Relaxed structures from a DFT study of the aqueous cleavage of the Si-Si bond of SiH2(SiH3)-SiH3 (a cluster model of silicon) by OH⁻ with N(CH3)4⁺; 3 further explicit waters, its parts already together

They can include metastable forms and fragments. Learned potentials proposed many of the starting structures.

The reactants' complex (4 C, 27 H, 1 N, 4 O and 3 Si atoms, singlet), relaxed in B3LYP-D4 in a continuum of water:
39
pbc="F F F"
Si -3.317 -0.433 -2.207
Si -3.436 0.086 0.08
Si -3.047 -1.844 1.356
O 1.663 -1.054 2.847
C 1.304 2.115 -0.082
N 1.14 1.141 -1.21
C 2.434 1.014 -1.955
C 0.748 -0.199 -0.663
C 0.076 1.636 -2.142
O -0.42 0.524 2.927
O 3.824 -0.024 1.807
O 1.248 -3.163 1.372
H -4.436 -1.341 -2.573
H -2.035 -1.121 -2.511
H -3.406 0.79 -3.047
H -4.782 0.64 0.396
H -2.42 1.121 0.416
H -4.029 -2.898 0.983
H -1.683 -2.362 1.077
H -3.17 -1.58 2.813
H -0.6 0.777 2.011
H 0.344 2.205 0.439
H 2.074 1.734 0.599
H 1.604 3.083 -0.5
H 3.202 0.653 -1.262
H 2.708 2.001 -2.347
H 2.295 0.301 -2.776
H 1.536 -0.543 0.015
H -0.197 -0.092 -0.119
H 0.628 -0.897 -1.5
H -0.05 0.905 -2.949
H 0.39 2.605 -2.546
H -0.856 1.746 -1.575
H 0.392 -0.088 2.88
H 1.855 -1.33 3.755
H 2.981 -0.428 2.212
H 3.743 -0.185 0.856
H 0.305 -3.148 1.156
H 1.392 -2.347 1.965

The products' complex (4 C, 27 H, 1 N, 4 O and 3 Si atoms, singlet), relaxed in B3LYP-D4 in a continuum of water:
39
pbc="F F F"
Si 2.355 2.649 -0.588
Si 0.327 2.017 -1.624
Si 3.085 -0.938 -2.775
O -3.454 1.669 2.053
C 0.804 -0.861 1.1
N -0.31 -1.841 0.888
C -0.738 -1.806 -0.549
C -1.471 -1.472 1.762
C 0.162 -3.22 1.236
O -3.295 1.006 -0.683
O -0.892 1.972 -0.577
O -0.747 2.459 1.967
H 2.746 1.725 0.513
H 3.494 2.691 -1.551
H 2.248 4.011 0.013
H 0.571 0.704 -2.307
H 0.115 2.987 -2.75
H 1.877 -1.777 -2.959
H 3.049 0.21 -3.712
H 4.294 -1.755 -3.052
H -2.524 1.975 2.139
H 1.64 -1.137 0.448
H 0.435 0.138 0.847
H 1.107 -0.901 2.153
H -1.56 -2.519 -0.684
H -1.068 -0.789 -0.787
H 0.118 -2.085 -1.173
H -1.804 -0.464 1.493
H -2.276 -2.198 1.596
H -1.141 -1.499 2.807
H -0.663 -3.922 1.07
H 1.012 -3.469 0.589
H 0.467 -3.228 2.289
H -3.513 1.414 1.105
H -3.828 1.594 -1.237
H 3.141 -0.444 -1.379
H -2.354 1.385 -0.719
H -0.755 2.303 0.964
H -0.655 3.416 2.074

An intermediate (4 C, 27 H, 1 N, 4 O and 3 Si atoms, singlet), relaxed in B3LYP-D4 in a continuum of water:
39
pbc="F F F"
Si 0.88 3.302 1.311
Si -1.139 1.774 1.291
Si -1.859 2.861 -0.661
O -2.503 0.508 1.341
C 2.775 -1.783 -1.942
N 1.88 -1.048 -0.992
C 2.712 -0.336 0.032
C 1.06 -0.047 -1.749
C 0.967 -2.022 -0.308
O -2.547 -0.935 -0.947
O -2.263 -3.321 0.522
O -1.969 -1.693 2.8
H 1.78 3.315 0.101
H 0.644 4.772 1.555
H 1.848 2.948 2.415
H -0.189 0.626 1.23
H -1.546 2.365 2.604
H -1.908 4.337 -0.439
H -0.878 2.641 -1.764
H -3.195 2.474 -1.21
H -2.579 -0.376 -0.123
H 3.366 -2.51 -1.372
H 3.433 -1.057 -2.433
H 2.149 -2.295 -2.683
H 3.313 -1.08 0.57
H 3.362 0.38 -0.485
H 2.04 0.185 0.723
H 1.739 0.657 -2.244
H 0.452 -0.581 -2.489
H 0.416 0.48 -1.038
H 0.316 -1.467 0.377
H 0.368 -2.532 -1.07
H 1.58 -2.744 0.245
H -2.391 -2.573 -0.103
H -3.402 -0.795 -1.379
H -2.121 -2.859 1.378
H -3.379 0.879 1.532
H -2.16 -0.849 2.304
H -1.054 -1.602 3.103

An intermediate (4 C, 27 H, 1 N, 4 O and 3 Si atoms, singlet), relaxed in B3LYP-D4 in a continuum of water:
39
pbc="F F F"
Si -1.584 -0.816 3.19
Si 0.733 -0.637 2.827
Si -1.175 -2.665 -0.223
O 1.173 -1.175 1.315
C -0.403 1.997 -0.039
N -1.254 1.807 -1.257
C -2.54 1.141 -0.867
C -1.548 3.139 -1.877
C -0.527 0.943 -2.244
O 2.745 0.28 -0.413
O 3.242 -3.095 1.014
O 4.577 -1.657 -1.033
H -2.366 -0.027 2.204
H -2.053 -2.226 3.162
H -1.877 -0.268 4.546
H 1.46 -1.413 3.868
H 1.15 0.785 2.96
H -1.175 -2.746 -1.744
H -2.625 -2.245 -0.033
H -1.341 -4.15 0.072
H 0.406 -1.651 0.77
H -0.181 1.011 0.381
H 0.525 2.499 -0.336
H -0.958 2.607 0.683
H -3.147 1.002 -1.769
H -2.304 0.173 -0.411
H -3.06 1.784 -0.149
H -0.599 3.61 -2.158
H -2.078 3.755 -1.141
H -2.173 2.98 -2.764
H 0.413 1.44 -2.514
H -0.325 -0.026 -1.773
H -1.161 0.814 -3.129
H 2.134 -0.207 0.191
H 2.185 0.596 -1.138
H 3.782 -2.675 0.31
H 2.517 -2.453 1.161
H 5.452 -1.331 -0.772
H 3.961 -0.899 -0.872
